Relaxed surfaces of ThLa2Na3 (P-3m1)

Miller indices refer to the conventional cell with roughly a = 3.7 Å, c = 18.9 Å. A slab's termination, or an adsorbate's site, needn't be the most stable one. Unless it was free, the lattice is the bulk crystal's, which may come from another functional.

A (0001) slab (2 La, 3 Na and 1 Th atoms), relaxed in r2SCAN with the first 2 atoms held:
6
Lattice="3.6507 0 0 -1.8253 3.1616 0 0 0 31.3517" pbc="T T F"
La 1.825 1.054 14.417
Th 0 0 17.28
Na 0 0 7.938
Na 0 2.108 11.078
La 0 2.108 20.159
Na 1.825 1.054 23.429

A (01-12) slab (10 La, 15 Na and 5 Th atoms), relaxed in r2SCAN:
30
Lattice="3.6507 0 0 0 19.9493 0 0 0 27.8182" pbc="T T F"
Na 1.825 5.244 7.834
Na 0 8.686 7.777
La 0 1.626 7.944
Na 1.825 12.149 7.856
La 0 15.779 8.045
Th 1.825 18.671 8.205
La 1.825 2.872 10.839
Na 0 6.469 10.773
Na 1.825 9.858 10.791
Na 0 13.185 10.888
Th 0 19.778 11.041
La 1.825 16.685 11.072
La 0 4.035 13.8
Na 1.825 7.66 13.768
Th 1.825 1.002 13.909
Na 0 10.977 13.909
Na 1.825 14.293 14.05
La 0 17.919 14.019
La 1.825 5.269 16.746
Th 0 2.175 16.778
Na 0 8.768 16.93
Na 1.825 12.096 17.027
Na 0 15.484 17.045
La 1.825 19.081 16.979
Th 1.825 3.283 19.613
La 0 6.175 19.773
La 0 0.378 19.874
Na 1.825 9.804 19.962
Na 0 13.267 20.041
Na 1.825 16.71 19.984

A (10-12) slab (10 La, 15 Na and 5 Th atoms), relaxed in r2SCAN:
30
Lattice="3.6507 0 0 0 19.9493 0 0 0 31.4484" pbc="T T F"
La 0 14.729 8.057
Na 0 10.903 8.507
Na 0 7.127 9.548
Th 1.825 16.885 9.924
Na 0 3.349 10.489
La 1.825 13.46 10.867
Na 1.825 9.685 11.645
La 0 19.308 11.571
Na 1.825 5.946 12.588
Th 0 15.89 12.774
Na 1.825 2.265 13.588
La 0 12.506 13.929
La 1.825 18.36 14.586
Na 0 8.653 14.742
Na 0 4.964 15.724
Th 1.825 14.939 15.724
Na 0 1.275 16.706
La 1.825 11.518 16.862
La 0 17.371 17.52
Na 1.825 7.663 17.861
Th 0 13.987 18.675
Na 1.825 3.982 18.861
Na 1.825 0.244 19.803
La 0 10.569 19.877
La 1.825 16.417 20.582
Na 0 6.58 20.96
Th 1.825 12.993 21.524
Na 0 2.801 21.9
Na 0 18.974 22.941
La 0 15.149 23.392

A (01-13) slab (10 La, 15 Na and 5 Th atoms), relaxed in r2SCAN with the first 11 atoms held:
30
Lattice="3.6507 0 0 -1.8253 21.1648 0 0 0 29.2758" pbc="T T F"
Th 0 0 12.06
La 0 18.133 12.401
Na 1.825 14.632 12.977
Na 0 11.291 13.473
Na 1.825 7.95 13.969
La 0 4.449 14.545
Th 1.825 1.417 14.886
La 1.825 19.55 15.227
Na 0 16.049 15.803
Na 1.825 12.708 16.299
Na 0 9.367 16.795
Na -0.004 8.355 7.912
Na 1.819 5.03 8.343
La -0.013 1.477 8.852
Th -0.004 19.754 9.337
La 1.818 16.85 9.55
Na -0.003 13.216 10.054
Na 1.823 9.895 10.666
Na -0.002 6.546 11.134
La 1.823 3.018 11.65
La 1.822 5.937 17.284
Th -0.002 2.85 17.639
La -0.001 20.995 18.114
Na 1.826 17.483 18.552
Na 0.001 14.242 19.258
Na 1.825 10.803 19.625
La 0 7.211 20.153
Th 1.828 4.3 20.33
La 0.008 1.415 20.885
Na 0.006 19.016 21.307

A (10-10) slab (10 La, 15 Na and 5 Th atoms), relaxed in r2SCAN:
30
Lattice="3.6507 0 0 0 18.9206 0 0 0 32.5017" pbc="T T F"
Na 1.825 12.583 7.84
La 0 15.935 9.048
Na 1.825 9.307 9.687
Th 1.825 18.621 10.122
La 0 2.544 10.806
Na 0 12.496 10.931
Na 1.825 6.056 11.745
La 1.825 15.784 12.199
Na 0 9.335 12.945
Th 0 18.736 13.152
La 1.825 2.772 13.946
Na 1.825 12.544 14.243
Na 0 6.21 15.014
La 0 16.007 15.378
Th 1.825 0 16.251
Na 1.825 9.46 16.251
La 0 2.913 17.124
Na 0 12.71 17.488
Na 1.825 6.377 18.259
La 1.825 16.148 18.556
Th 0 0.185 19.35
Na 0 9.586 19.557
La 1.825 3.136 20.303
Na 1.825 12.865 20.757
Na 0 6.425 21.571
La 0 16.377 21.696
Th 1.825 0.299 22.38
Na 1.825 9.614 22.815
La 0 2.986 23.453
Na 1.825 6.338 24.661

A (02-23) slab (14 La, 21 Na and 7 Th atoms), relaxed in r2SCAN with the first 16 atoms held:
42
Lattice="3.6507 0 0 -1.8253 39.0118 0 0 0 26.1314" pbc="T T F"
Na 0 13.314 11.129
La 1.825 16.857 11.327
Th 0 19.89 11.653
La 1.825 22.924 11.979
Na 0 26.467 12.178
Na 1.825 29.835 12.42
Na 0 33.204 12.662
La 1.825 36.747 12.861
Th 1.825 0.769 13.187
La 0 3.802 13.513
Na 1.825 7.345 13.711
Na 0 10.714 13.953
Na 1.825 14.083 14.195
La 0 17.625 14.394
Th 1.825 20.659 14.72
La 0 23.692 15.046
Na 0.002 9.163 7.896
Na 1.826 12.567 8.033
La 0 16.207 8.266
Th 1.824 19.111 8.697
La -0.007 22.048 8.901
Na 1.82 25.624 9.152
Na -0.001 29.05 9.328
Na 1.826 32.508 9.595
La 0.003 36.158 9.791
Th 0 0.034 10.227
La 1.819 2.959 10.428
Na -0.006 6.542 10.604
Na 1.823 9.942 10.914
Na 1.825 27.192 15.339
Na 0.002 30.602 15.635
Na 1.833 34.017 15.713
La 0.011 37.595 15.941
Th -0.001 1.509 16.141
La 1.825 4.39 16.575
Na 0 8.034 16.76
Na 1.826 11.505 17.029
Na 0.004 14.91 17.219
La 1.829 18.483 17.47
Th 0.003 21.42 17.68
La 1.825 24.311 18.125
Na 0 27.861 18.349
